Relaxed structures from a DFT study of these cases:
- a Ge dangling bond (backed by two Ge and one O) with added H near the interface of HfO2 on Ge(001)
- a Ge dangling bond (backed by two Ge and one O) near the interface of HfO2 on Ge(001)

They can include metastable forms and reference structures, such as a clean host or a free molecule. Learned potentials proposed many of the starting structures, and made any amorphous part.

A periodic cell (Ge88H5Hf37O86, net moment 1 μB), relaxed in r2SCAN:
216
Lattice="11.3521 0 0 0 11.3521 0 -0.0988 -0.4446 27.7928" pbc="T T T"
Ge 11.091 8.851 0.407
Ge 0.411 2.496 0.474
Ge 8.2 5.543 0.515
Ge 5.89 7.963 0.483
Ge 8.765 0.037 0.64
Ge 2.704 0.072 0.585
Ge 5.161 3.281 0.646
Ge 3.342 5.049 0.667
Ge 9.856 7.068 1.655
Ge 7.122 9.809 1.663
Ge 4.233 1.418 1.902
Ge 10.109 1.446 2.038
Ge 1.505 4.121 1.957
Ge 6.979 4.127 2.042
Ge 4.24 6.94 1.968
Ge 1.33 9.933 1.953
Ge 11.328 5.653 3.149
Ge 5.728 11.269 3.109
Ge 8.504 8.441 3.231
Ge 2.824 8.475 3.285
Ge 8.541 2.788 3.363
Ge 2.815 2.694 3.453
Ge 5.668 5.614 3.463
Ge 0.013 11.288 3.479
Ge 7.103 1.276 4.672
Ge 9.948 4.27 4.718
Ge 1.399 7.014 4.667
Ge 4.238 4.154 4.809
Ge 7.122 7.053 4.763
Ge 9.887 9.821 4.75
Ge 4.431 10.039 4.844
Ge 1.401 1.346 4.889
H 5.395 11.024 5.772
Ge 5.683 2.699 6.136
Ge 2.783 5.588 6.136
Ge 11.322 8.387 6.126
Ge 11.313 2.812 6.193
Ge 8.52 5.634 6.177
Ge 5.69 8.396 6.203
Ge 8.473 11.238 6.155
Ge 2.793 -0.082 6.258
Ge 7.086 4.156 7.546
Ge 4.27 1.336 7.62
Ge 9.882 1.337 7.568
Ge 1.41 4.204 7.613
Ge 4.197 6.991 7.567
Ge 9.934 7.02 7.623
Ge 1.365 9.787 7.582
Ge 7.097 9.835 7.615
Ge 5.684 -0.1 9.02
Ge 11.312 -0.108 8.968
Ge 2.851 2.781 9.01
Ge 8.499 2.776 9
Ge -0.007 5.599 9.031
Ge 5.634 5.566 8.958
Ge 2.785 8.394 9.009
Ge 8.54 8.465 9.042
Ge 1.397 1.317 10.338
Ge 7.067 7 10.341
Ge 7.101 1.346 10.419
Ge 9.957 4.158 10.435
Ge 4.221 9.821 10.38
Ge 4.236 4.205 10.469
Ge 1.358 7.025 10.489
Ge 9.95 9.874 10.512
Ge 2.793 -0.094 11.749
Ge 0.024 2.672 11.823
Ge 5.679 2.745 11.835
Ge 8.523 5.65 11.758
Ge 5.62 8.369 11.761
Ge 8.566 0.019 11.89
Ge 2.733 5.567 11.89
Ge -0.001 8.455 11.991
Ge 7.28 4.073 13.149
Ge 7.041 9.896 13.072
Ge 4.15 1.35 13.17
Ge 4.187 6.968 13.244
Ge 1.315 4.133 13.313
Ge 1.481 9.921 13.345
Ge 10.037 1.336 13.425
Ge 9.888 6.984 13.36
Ge 5.885 5.623 14.304
Ge 5.499 -0.189 14.439
Ge 8.178 8.347 14.543
Ge 9.119 3.277 14.624
Ge 10.808 5.084 14.557
Ge 3.18 8.726 14.633
Ge 2.616 2.537 14.679
O 6.752 7.206 14.702
Ge 0.261 0.076 14.906
O 4.379 9.988 15.241
O 1.473 1.338 15.527
H 6.313 0.475 15.564
O 5.826 5.182 16.019
H 11.259 5.339 15.982
O 3.535 2.846 16.113
O 2.566 8.454 16.229
O 8.716 2.989 16.333
O 7.976 8.796 16.251
O 10.869 10.788 16.334
O 2.979 5.629 16.351
O 8.442 5.913 16.668
Hf 6.552 7.098 16.857
O -0.015 7.905 17.017
O 4.929 8.046 17.196
O 4.299 0.527 17.328
Hf 1.807 6.896 17.427
O 8.055 0.484 17.478
O 5.761 3.011 17.499
Hf 7.474 4.162 17.47
Hf 3.963 4.397 17.539
O 2.054 10.64 17.534
Hf 3.991 9.794 17.561
Hf 2.4 1.303 17.713
O 0.232 5.639 17.92
Hf 6.18 1.086 17.952
Hf 0.223 9.705 18.038
O 2.176 3.327 18.095
Hf 8.146 9.81 18.149
Hf 9.8 6.711 18.191
O 6.081 10.262 18.189
O 5.81 5.607 18.363
Hf 9.707 1.546 18.492
O 7.581 7.692 18.521
O 0.473 1.203 18.568
O 9.832 8.613 18.838
O 9.834 10.892 18.835
O 2.782 5.671 18.887
O 1.848 8.325 18.892
O 8.01 2.695 18.977
O 10.433 3.469 18.963
O 8.295 5.238 18.968
Hf 0.879 4.262 19.285
O 3.932 9.883 19.576
O 2.861 1.119 19.745
O 5.732 0.958 19.852
O 4.226 3.753 19.855
Hf 6.756 6.424 19.932
O 0.561 10.212 20.059
O 7.731 10.175 20.125
O 10.207 6.135 20.172
Hf 9.041 4.01 20.465
O 5.944 8.152 20.506
O 10.059 1.369 20.597
Hf 5.728 10.231 20.575
Hf 0.973 0.856 20.657
Hf 2.401 9.096 20.75
O 1.239 2.875 20.82
Hf 3.385 5.429 20.841
Hf 4.411 2.08 20.883
Hf 9.566 10.393 20.948
O 1.228 5.445 21.004
O 7.827 5.422 21.336
O 3.331 7.354 21.326
O 5.348 5.774 21.474
O 10.441 3.92 21.906
Hf 10.967 6.749 21.925
O 9.532 8.576 21.895
O 4.166 9.544 22.038
O 2.01 10.842 21.981
O 8.048 3.004 22.056
O 0.89 8.321 22.13
O 5.426 0.319 22.215
O 10.898 -0.132 22.356
O 8.363 0.136 22.35
Hf 5.152 7.756 22.399
O 3.207 1.748 22.469
O 5.332 3.137 22.482
O 3.03 4.393 22.529
Hf 1.003 3.895 22.621
Hf 9.666 1.836 22.729
O 6.742 9.217 22.715
Hf 6.759 4.487 22.771
Hf 3.646 -0.123 23.289
O 9.53 6.441 23.347
O 0.354 2.051 23.38
O 6.766 6.697 23.371
Hf 0.599 9.879 23.445
O 0.632 5.727 23.519
Hf 8.377 8.207 23.634
Hf 6.807 -0.183 23.726
Hf 3.854 3.202 23.962
O 4.595 7.486 24.326
O 2.435 9.874 24.298
O 9.563 3.411 24.418
O 10.329 9.061 24.428
O 9.285 0.983 24.603
O 5.002 10.428 24.616
O 6.718 1.631 24.73
O 1.869 3.697 24.663
O 7.394 4.537 24.73
O 4.9 4.725 24.75
O 3.109 1.399 24.913
O 7.971 9.887 24.884
O 0.291 -0.138 25.125
Hf 9.381 5.388 25.056
Hf 1.134 1.726 25.228
Hf 6.085 6.306 25.285
Hf 1.451 5.738 25.432
O 8.128 7.002 25.461
Hf 3.682 8.88 25.55
Hf 8.257 2.455 25.617
Hf 9.716 10.636 25.575
O 2.178 7.536 25.676
O 11.006 5.749 26.163
O 11.189 2.484 26.642
O 5.234 7.809 26.644
O 8.644 4.121 26.949
O 2.618 4.972 26.905
H 0.33 8.059 26.89
O 8.509 0.601 26.973
H 5.537 2.454 27.023
O 3.384 9.953 27.232
O 1.564 0.891 27.571
O 6.703 6.052 27.601
O 9.883 9.795 27.572

A periodic cell (Ge88H5Hf37O86, charge -1), relaxed in r2SCAN:
216
Lattice="11.3521 0 0 0 11.3521 0 -0.0988 -0.4446 27.7928" pbc="T T T"
Ge 11.071 8.85 0.406
Ge 0.408 2.499 0.48
Ge 8.193 5.541 0.518
Ge 5.889 7.977 0.489
Ge 8.736 0.043 0.647
Ge 2.711 0.077 0.591
Ge 5.145 3.252 0.659
Ge 3.345 5.038 0.668
Ge 9.849 7.065 1.657
Ge 7.097 9.825 1.711
Ge 4.231 1.402 1.948
Ge 4.239 6.93 1.949
Ge 1.321 9.93 1.929
Ge 10.097 1.445 2.03
Ge 1.501 4.126 1.958
Ge 6.968 4.115 2.032
Ge 11.314 5.644 3.157
Ge 8.502 8.436 3.237
Ge 5.683 11.241 3.211
Ge 2.796 8.45 3.255
Ge 8.521 2.774 3.364
Ge 5.672 5.618 3.447
Ge 2.798 2.698 3.462
Ge 0.015 11.292 3.46
Ge 7.098 1.277 4.707
Ge 9.935 4.26 4.719
Ge 1.383 7.007 4.667
Ge 9.901 9.827 4.735
Ge 4.251 9.866 4.696
Ge 4.236 4.171 4.793
Ge 7.101 7.063 4.76
Ge 1.404 1.324 4.89
Ge 5.701 2.754 6.136
Ge 2.799 5.611 6.141
Ge -0.011 8.412 6.132
Ge 2.865 -0.096 6.215
Ge 8.522 -0.091 6.154
Ge 11.322 2.81 6.187
Ge 8.52 5.651 6.17
Ge 5.668 8.463 6.16
Ge 4.24 1.426 7.571
Ge 9.889 1.369 7.59
Ge 1.403 4.227 7.604
Ge 7.117 4.17 7.566
Ge 4.212 7.033 7.564
Ge 9.951 7.025 7.616
Ge 1.408 9.812 7.576
Ge 7.173 9.812 7.565
H 4.439 10.043 7.65
Ge 5.366 10.948 8.7
Ge 5.636 5.581 8.945
Ge -0.027 -0.103 8.957
Ge 8.445 2.727 9.046
Ge 2.842 2.821 9.006
Ge -0.031 5.583 9.031
Ge 2.758 8.371 9.037
Ge 8.573 8.466 9.039
Ge 6.962 1.176 10.286
Ge 1.409 1.321 10.332
Ge 7.07 7.014 10.331
Ge 9.931 4.133 10.419
Ge 4.257 4.211 10.474
Ge 1.334 7 10.49
Ge 4.166 9.772 10.453
Ge 9.959 9.896 10.519
Ge 8.52 5.649 11.746
Ge 2.788 -0.078 11.781
Ge 8.547 0.07 11.842
Ge 0.022 2.67 11.816
Ge 5.717 2.71 11.778
Ge 5.639 8.371 11.788
Ge 2.738 5.564 11.889
Ge -0.004 8.454 11.987
Ge 7.272 4.064 13.13
Ge 7.072 9.916 13.067
Ge 4.173 1.376 13.166
Ge 4.191 6.964 13.249
Ge 1.32 4.127 13.308
Ge 10.034 1.327 13.419
Ge 9.883 6.985 13.351
Ge 1.467 9.923 13.357
Ge 5.895 5.617 14.303
Ge 5.507 -0.186 14.429
Ge 10.809 5.083 14.539
Ge 8.182 8.353 14.54
Ge 9.119 3.276 14.607
Ge 3.181 8.731 14.63
Ge 2.626 2.535 14.68
O 6.759 7.207 14.71
Ge 0.253 0.084 14.915
O 4.384 9.993 15.242
O 1.486 1.333 15.54
H 6.307 0.476 15.571
O 5.845 5.181 16.026
H 11.259 5.348 15.962
O 3.528 2.844 16.131
O 2.581 8.455 16.237
O 8.72 2.997 16.327
O 7.983 8.796 16.258
O 2.991 5.631 16.362
O 10.871 10.804 16.358
O 8.452 5.919 16.676
Hf 6.562 7.1 16.855
O -0.006 7.91 17.02
O 4.941 8.048 17.207
O 4.305 0.529 17.334
Hf 1.814 6.9 17.43
O 8.063 0.483 17.479
O 5.769 3.012 17.504
Hf 7.483 4.165 17.462
Hf 3.97 4.397 17.547
O 2.062 10.641 17.543
Hf 3.997 9.796 17.553
Hf 2.406 1.308 17.702
Hf 6.188 1.087 17.948
O 0.24 5.644 17.928
Hf 0.228 9.709 18.041
O 2.182 3.328 18.112
Hf 8.153 9.809 18.149
Hf 9.807 6.712 18.192
O 6.088 10.264 18.197
O 5.812 5.608 18.37
Hf 9.714 1.546 18.488
O 7.589 7.692 18.527
O 0.481 1.204 18.572
O 9.839 8.615 18.839
O 9.836 10.895 18.845
O 2.787 5.673 18.895
O 1.848 8.321 18.901
O 8.02 2.693 18.977
O 10.441 3.469 18.966
O 8.301 5.235 18.969
Hf 0.884 4.268 19.292
O 3.935 9.88 19.573
O 2.869 1.122 19.748
O 5.739 0.962 19.85
O 4.235 3.756 19.863
Hf 6.763 6.425 19.931
O 0.565 10.213 20.064
O 7.736 10.172 20.129
O 10.212 6.135 20.177
Hf 9.046 4.007 20.465
O 5.947 8.153 20.507
O 10.066 1.372 20.6
Hf 5.731 10.232 20.567
Hf 0.983 0.86 20.651
O 1.244 2.877 20.827
Hf 3.391 5.431 20.848
Hf 2.406 9.098 20.751
Hf 4.417 2.079 20.884
O 1.233 5.448 21.011
Hf 9.571 10.396 20.951
O 7.833 5.423 21.336
O 3.335 7.356 21.332
O 5.354 5.776 21.479
O 10.445 3.919 21.911
Hf 10.973 6.748 21.93
O 9.538 8.577 21.899
O 4.172 9.548 22.037
O 2.014 10.844 21.983
O 8.052 3.005 22.056
O 0.893 8.322 22.135
O 5.43 0.322 22.212
O 10.9 -0.13 22.363
O 8.366 0.14 22.35
Hf 5.159 7.759 22.401
O 3.212 1.75 22.472
O 5.336 3.14 22.488
O 3.035 4.394 22.534
Hf 1.008 3.894 22.628
Hf 9.671 1.837 22.733
O 6.748 9.217 22.717
Hf 6.765 4.491 22.771
Hf 3.65 -0.121 23.289
O 0.354 2.052 23.392
O 9.536 6.439 23.352
O 6.77 6.7 23.373
Hf 0.601 9.882 23.449
O 0.641 5.728 23.522
Hf 8.383 8.206 23.638
Hf 6.811 -0.182 23.725
Hf 3.858 3.205 23.969
O 4.599 7.488 24.326
O 2.439 9.875 24.298
O 9.557 3.409 24.42
O 10.332 9.062 24.433
O 9.287 0.98 24.605
O 5.008 10.431 24.612
O 6.72 1.632 24.728
O 1.872 3.694 24.665
O 7.389 4.543 24.728
O 4.895 4.729 24.763
O 3.116 1.398 24.915
O 7.974 9.888 24.883
O 0.293 -0.14 25.133
Hf 9.38 5.385 25.064
Hf 1.139 1.723 25.24
Hf 6.087 6.31 25.291
Hf 1.458 5.737 25.439
O 8.133 7.005 25.462
Hf 8.258 2.448 25.624
Hf 3.686 8.883 25.555
Hf 9.715 10.635 25.585
O 2.188 7.535 25.684
O 11.01 5.743 26.16
O 11.185 2.478 26.641
O 5.247 7.826 26.641
O 8.639 4.126 26.942
O 2.612 4.959 26.903
H 0.274 8.061 26.871
O 8.495 0.603 26.97
H 5.509 2.413 27.035
O 3.393 9.972 27.222
O 1.576 0.905 27.573
O 6.703 6.063 27.599
O 9.851 9.793 27.577

A periodic cell (Ge88H5Hf37O86, charge -1), relaxed in r2SCAN:
216
Lattice="11.3521 0 0 0 11.3521 0 -0.0988 -0.4446 27.7928" pbc="T T T"
Ge 11.076 8.873 0.417
Ge 0.396 2.503 0.47
Ge 8.201 5.538 0.521
Ge 5.89 7.949 0.493
Ge 2.692 0.069 0.6
Ge 8.719 0.055 0.623
Ge 3.382 5.003 0.614
Ge 5.176 3.226 0.66
Ge 9.854 7.074 1.66
Ge 7.115 9.812 1.685
Ge 4.24 1.384 1.939
Ge 1.52 4.137 1.92
Ge 4.221 6.883 1.918
Ge 10.046 1.477 2.002
Ge 1.303 9.949 1.97
Ge 6.958 4.144 2.055
Ge 11.331 5.644 3.145
Ge 2.813 8.429 3.232
Ge 8.51 8.45 3.242
Ge 5.716 11.227 3.18
Ge 2.811 2.713 3.437
Ge 8.508 2.797 3.359
Ge 11.331 0.002 3.454
Ge 5.655 5.639 3.464
Ge 4.328 9.821 4.647
Ge 7.101 1.278 4.694
Ge 9.941 4.266 4.715
Ge 1.375 7.021 4.666
Ge 4.236 4.161 4.806
Ge 7.12 7.074 4.78
Ge 9.909 9.832 4.75
Ge 1.404 1.383 4.884
Ge 2.16 10.528 5.458
Ge 5.69 2.713 6.137
Ge 2.788 5.61 6.131
Ge 8.494 -0.098 6.156
Ge 11.324 2.837 6.197
Ge 8.499 5.618 6.167
Ge 11.29 8.364 6.165
Ge 5.688 8.461 6.173
H 3.446 0.453 6.952
Ge 7.085 4.158 7.545
Ge 9.9 1.353 7.572
Ge 1.417 4.231 7.621
Ge 4.214 7.027 7.551
Ge 9.892 6.994 7.624
Ge 1.356 9.761 7.609
Ge 7.093 9.878 7.615
Ge 4.365 1.418 7.726
Ge 5.635 5.585 8.948
Ge -0.025 -0.097 8.971
Ge 2.854 2.818 9.037
Ge 8.51 2.786 9.005
Ge -0.013 5.612 9.04
Ge 2.8 8.4 9.023
Ge 8.519 8.47 9.034
Ge 5.729 -0.074 9.079
Ge 1.405 1.33 10.346
Ge 7.059 7.011 10.348
Ge 9.965 4.164 10.445
Ge 4.233 9.833 10.392
Ge 7.14 1.362 10.461
Ge 4.243 4.234 10.482
Ge 1.366 7.031 10.496
Ge 9.948 9.888 10.504
Ge 2.799 -0.084 11.757
Ge 0.031 2.679 11.835
Ge 5.686 2.761 11.844
Ge 8.524 5.659 11.76
Ge 5.62 8.377 11.777
Ge 8.583 0.02 11.919
Ge 2.731 5.574 11.906
Ge -0.003 8.464 11.983
Ge 7.045 9.902 13.09
Ge 4.157 1.359 13.177
Ge 7.284 4.085 13.164
Ge 1.32 4.138 13.33
Ge 4.184 6.976 13.256
Ge 1.479 9.927 13.346
Ge 10.049 1.345 13.443
Ge 9.891 6.993 13.359
Ge 5.882 5.629 14.315
Ge 5.496 -0.186 14.45
Ge 9.125 3.285 14.639
Ge 10.811 5.095 14.56
Ge 8.182 8.348 14.553
Ge 3.175 8.731 14.638
Ge 2.619 2.537 14.688
O 6.754 7.208 14.723
Ge 0.265 0.078 14.914
O 4.376 9.991 15.257
O 1.482 1.333 15.545
H 6.305 0.48 15.58
O 5.82 5.186 16.033
H 11.254 5.359 15.986
O 3.539 2.844 16.125
O 2.564 8.454 16.237
O 7.983 8.791 16.267
O 10.873 10.786 16.342
O 8.728 2.992 16.353
O 2.975 5.627 16.355
O 8.439 5.91 16.684
Hf 6.553 7.098 16.871
O -0.017 7.906 17.029
O 4.924 8.037 17.216
O 4.295 0.524 17.337
Hf 1.808 6.896 17.432
O 8.057 0.486 17.483
O 5.768 3.007 17.503
Hf 7.477 4.161 17.483
Hf 3.966 4.396 17.542
O 2.054 10.64 17.543
Hf 3.989 9.789 17.569
Hf 2.398 1.304 17.713
O 0.232 5.645 17.936
Hf 6.178 1.079 17.95
Hf 0.224 9.707 18.042
O 2.173 3.328 18.097
Hf 9.798 6.714 18.206
Hf 8.148 9.81 18.152
O 6.084 10.257 18.181
O 5.813 5.603 18.378
Hf 9.707 1.55 18.497
O 7.586 7.689 18.535
O 0.471 1.207 18.571
O 9.835 10.895 18.839
O 2.787 5.673 18.887
O 1.857 8.326 18.896
O 9.834 8.617 18.853
O 8.012 2.695 18.993
O 10.43 3.472 18.974
O 8.295 5.237 18.984
Hf 0.878 4.258 19.289
O 3.938 9.885 19.585
O 2.858 1.115 19.747
O 4.225 3.751 19.847
O 5.734 0.951 19.852
Hf 6.758 6.42 19.946
O 0.566 10.213 20.062
O 7.731 10.17 20.126
O 10.202 6.14 20.185
Hf 9.036 4.008 20.483
O 5.94 8.147 20.51
O 10.065 1.37 20.602
Hf 5.733 10.226 20.589
Hf 0.972 0.854 20.664
O 1.242 2.872 20.821
Hf 3.389 5.43 20.84
Hf 2.405 9.098 20.756
Hf 4.41 2.076 20.874
Hf 9.569 10.387 20.949
O 1.23 5.445 21.002
O 3.33 7.353 21.332
O 7.819 5.413 21.354
O 5.345 5.773 21.485
O 10.446 3.921 21.912
Hf 10.976 6.746 21.933
O 9.534 8.57 21.894
O 4.165 9.54 22.047
O 2.013 10.842 21.987
O 8.051 3.003 22.074
O 0.893 8.323 22.134
O 5.429 0.314 22.216
O 8.365 0.132 22.342
O 10.9 -0.14 22.357
Hf 5.153 7.755 22.41
O 3.212 1.743 22.468
O 5.337 3.123 22.459
O 3.034 4.38 22.514
Hf 1.009 3.889 22.623
Hf 9.669 1.834 22.734
O 6.742 9.221 22.705
Hf 6.743 4.484 22.795
Hf 3.652 -0.125 23.298
O 0.358 2.042 23.377
O 9.546 6.438 23.357
O 6.779 6.707 23.374
O 0.653 5.727 23.518
Hf 0.604 9.88 23.454
Hf 8.383 8.204 23.633
Hf 6.816 -0.178 23.728
Hf 3.864 3.193 23.948
O 4.603 7.486 24.333
O 2.441 9.873 24.305
O 9.576 3.406 24.425
O 10.333 9.06 24.428
O 9.27 0.978 24.591
O 1.879 3.685 24.643
O 5.013 10.43 24.618
O 6.71 1.648 24.711
O 7.415 4.539 24.745
O 4.952 4.73 24.659
O 3.124 1.394 24.912
O 7.971 9.881 24.875
O 0.288 -0.135 25.124
Hf 9.398 5.38 25.068
Hf 1.145 1.721 25.232
Hf 6.106 6.314 25.293
Hf 1.473 5.734 25.431
O 8.142 7.005 25.458
Hf 8.252 2.457 25.617
Hf 3.69 8.881 25.567
Hf 9.712 10.636 25.577
O 2.191 7.533 25.684
O 11.031 5.73 26.166
O 11.203 2.49 26.623
O 5.251 7.818 26.645
O 2.699 4.937 26.83
O 8.477 0.601 26.934
H 0.279 8.064 26.886
H 5.589 2.392 27.05
O 8.656 4.113 26.956
O 3.377 9.964 27.23
O 1.559 0.893 27.574
O 6.716 6.051 27.578
O 9.863 9.815 27.568

A periodic cell (Ge88H5Hf37O86, net moment 1 μB), relaxed in r2SCAN:
216
Lattice="11.3521 0 0 0 11.3521 0 -0.0988 -0.4446 27.7928" pbc="T T T"
Ge 11.05 8.835 0.382
Ge 0.409 2.473 0.469
Ge 8.184 5.524 0.515
Ge 5.88 7.957 0.482
Ge 2.702 0.049 0.589
Ge 8.718 0.031 0.632
Ge 3.352 4.992 0.639
Ge 5.157 3.222 0.657
Ge 9.839 7.047 1.646
Ge 7.085 9.809 1.695
Ge 4.227 1.375 1.937
Ge 1.505 4.1 1.943
Ge 4.23 6.878 1.921
Ge 1.297 9.904 1.915
Ge 10.083 1.43 2.012
Ge 6.96 4.111 2.043
Ge 11.309 5.614 3.131
Ge 2.761 8.376 3.193
Ge 8.491 8.43 3.221
Ge 5.674 11.216 3.197
Ge 8.518 2.758 3.352
Ge 11.335 11.269 3.444
Ge 2.808 2.68 3.451
Ge 5.657 5.609 3.463
Ge 4.232 9.767 4.6
Ge 7.095 1.254 4.687
Ge 9.938 4.241 4.706
Ge 1.364 6.973 4.652
Ge 9.873 9.809 4.741
Ge 1.376 1.322 4.849
Ge 4.225 4.147 4.808
Ge 7.106 7.068 4.764
Ge 2.713 11.05 6.024
Ge 5.756 2.769 6.118
Ge 2.784 5.593 6.134
Ge 11.305 8.367 6.114
Ge 5.639 8.452 6.149
Ge 11.316 2.792 6.189
Ge 8.539 5.655 6.158
Ge 8.483 11.242 6.158
H 3.703 0.565 6.953
Ge 7.13 4.203 7.545
Ge 9.886 1.338 7.575
Ge 1.4 4.211 7.598
Ge 4.205 7.01 7.552
Ge 9.93 7.026 7.621
Ge 1.35 9.752 7.565
Ge 7.07 9.858 7.589
Ge 4.667 1.718 7.996
Ge 5.637 5.578 8.949
Ge -0.028 -0.113 8.954
Ge 8.507 2.785 9.005
Ge -0.01 5.607 9.028
Ge 2.788 8.393 9.003
Ge 8.513 8.469 9.017
Ge 5.756 -0.11 9.114
Ge 2.821 2.832 9.061
Ge 1.397 1.306 10.347
Ge 7.059 7.009 10.342
Ge 9.964 4.163 10.44
Ge 4.212 9.822 10.391
Ge 7.159 1.354 10.475
Ge 4.235 4.244 10.49
Ge 1.363 7.029 10.492
Ge 9.949 9.877 10.498
Ge 2.795 -0.09 11.765
Ge 0.033 2.68 11.831
Ge 5.682 2.757 11.826
Ge 8.523 5.658 11.756
Ge 5.622 8.378 11.774
Ge 8.618 0.026 11.928
Ge 2.736 5.6 11.918
Ge -0.005 8.458 11.978
Ge 7.28 4.08 13.149
Ge 7.053 9.909 13.078
Ge 4.158 1.364 13.169
Ge 1.321 4.145 13.321
Ge 4.19 6.988 13.268
Ge 1.475 9.921 13.349
Ge 9.889 6.991 13.356
Ge 10.069 1.349 13.454
Ge 5.886 5.625 14.309
Ge 5.504 -0.175 14.441
Ge 8.181 8.351 14.545
Ge 9.121 3.285 14.63
Ge 10.808 5.093 14.556
Ge 3.181 8.74 14.645
Ge 2.628 2.549 14.684
O 6.761 7.206 14.707
Ge 0.28 0.087 14.922
O 4.373 10.013 15.245
O 1.504 1.338 15.543
H 6.313 0.49 15.57
O 5.833 5.184 16.024
H 11.257 5.355 15.981
O 3.563 2.869 16.102
O 2.568 8.466 16.242
O 8.72 2.993 16.338
O 7.987 8.797 16.255
O 10.881 10.8 16.346
O 2.984 5.642 16.354
O 8.447 5.916 16.672
Hf 6.558 7.1 16.859
O -0.017 7.91 17.022
O 4.94 8.059 17.185
O 4.302 0.538 17.34
Hf 1.806 6.901 17.431
O 8.059 0.486 17.48
O 5.767 3.016 17.507
Hf 7.478 4.164 17.471
Hf 3.968 4.403 17.538
O 2.059 10.641 17.549
Hf 4 9.803 17.565
Hf 2.401 1.301 17.727
O 0.232 5.642 17.922
Hf 6.187 1.093 17.961
Hf 0.225 9.707 18.046
O 2.178 3.327 18.086
Hf 9.801 6.715 18.196
Hf 8.147 9.812 18.15
O 6.084 10.268 18.191
O 5.807 5.614 18.366
Hf 9.71 1.547 18.495
O 7.584 7.694 18.525
O 0.475 1.205 18.578
O 9.834 10.893 18.838
O 2.78 5.67 18.888
O 1.839 8.322 18.903
O 9.835 8.616 18.852
O 8.012 2.693 18.981
O 10.434 3.47 18.965
O 8.294 5.239 18.971
Hf 0.883 4.261 19.281
O 3.934 9.878 19.58
O 2.859 1.114 19.757
O 5.734 0.958 19.86
O 4.223 3.75 19.855
Hf 6.757 6.425 19.935
O 0.56 10.215 20.067
O 7.73 10.169 20.126
O 10.205 6.132 20.174
Hf 9.042 4.011 20.467
O 5.939 8.15 20.507
O 10.062 1.37 20.603
Hf 5.729 10.229 20.581
Hf 0.969 0.856 20.671
O 1.241 2.876 20.816
Hf 3.385 5.426 20.842
Hf 2.399 9.095 20.755
Hf 4.408 2.078 20.885
Hf 9.568 10.38 20.946
O 1.227 5.443 21.004
O 7.825 5.42 21.339
O 3.328 7.351 21.328
O 5.347 5.772 21.475
O 10.44 3.924 21.91
Hf 10.967 6.742 21.927
O 9.527 8.565 21.897
O 4.16 9.54 22.044
O 2.004 10.838 21.993
O 8.047 3.002 22.057
O 0.886 8.317 22.134
O 5.42 0.314 22.219
O 8.356 0.131 22.344
O 10.887 -0.146 22.362
Hf 5.148 7.753 22.401
O 3.205 1.744 22.474
O 5.33 3.134 22.481
O 3.031 4.39 22.529
Hf 1.003 3.891 22.617
Hf 9.658 1.828 22.727
O 6.737 9.213 22.71
Hf 6.755 4.484 22.77
Hf 3.642 -0.128 23.296
O 0.35 2.038 23.366
O 9.531 6.433 23.351
O 6.764 6.694 23.374
O 0.636 5.724 23.52
Hf 0.593 9.872 23.451
Hf 8.374 8.198 23.634
Hf 6.805 -0.186 23.725
Hf 3.852 3.196 23.963
O 4.59 7.477 24.326
O 2.428 9.869 24.309
O 9.562 3.398 24.421
O 10.321 9.053 24.432
O 9.258 0.973 24.598
O 4.999 10.42 24.617
O 6.693 1.632 24.722
O 1.861 3.684 24.65
O 7.393 4.526 24.729
O 4.902 4.719 24.747
O 3.104 1.391 24.916
O 7.96 9.875 24.881
O 0.275 -0.141 25.127
Hf 9.382 5.376 25.056
Hf 1.128 1.719 25.218
Hf 6.084 6.3 25.286
Hf 1.452 5.727 25.432
O 8.128 6.99 25.463
Hf 8.234 2.453 25.608
Hf 3.68 8.872 25.552
Hf 9.7 10.63 25.575
O 2.182 7.522 25.694
O 11.007 5.73 26.164
O 11.195 2.471 26.639
O 5.243 7.81 26.638
H 0.258 8.047 26.849
O 2.621 4.925 26.88
O 8.476 0.592 26.962
H 5.545 2.374 27.043
O 8.633 4.105 26.95
O 3.401 9.939 27.242
O 1.566 0.869 27.575
O 6.696 6.045 27.601
O 9.833 9.779 27.57
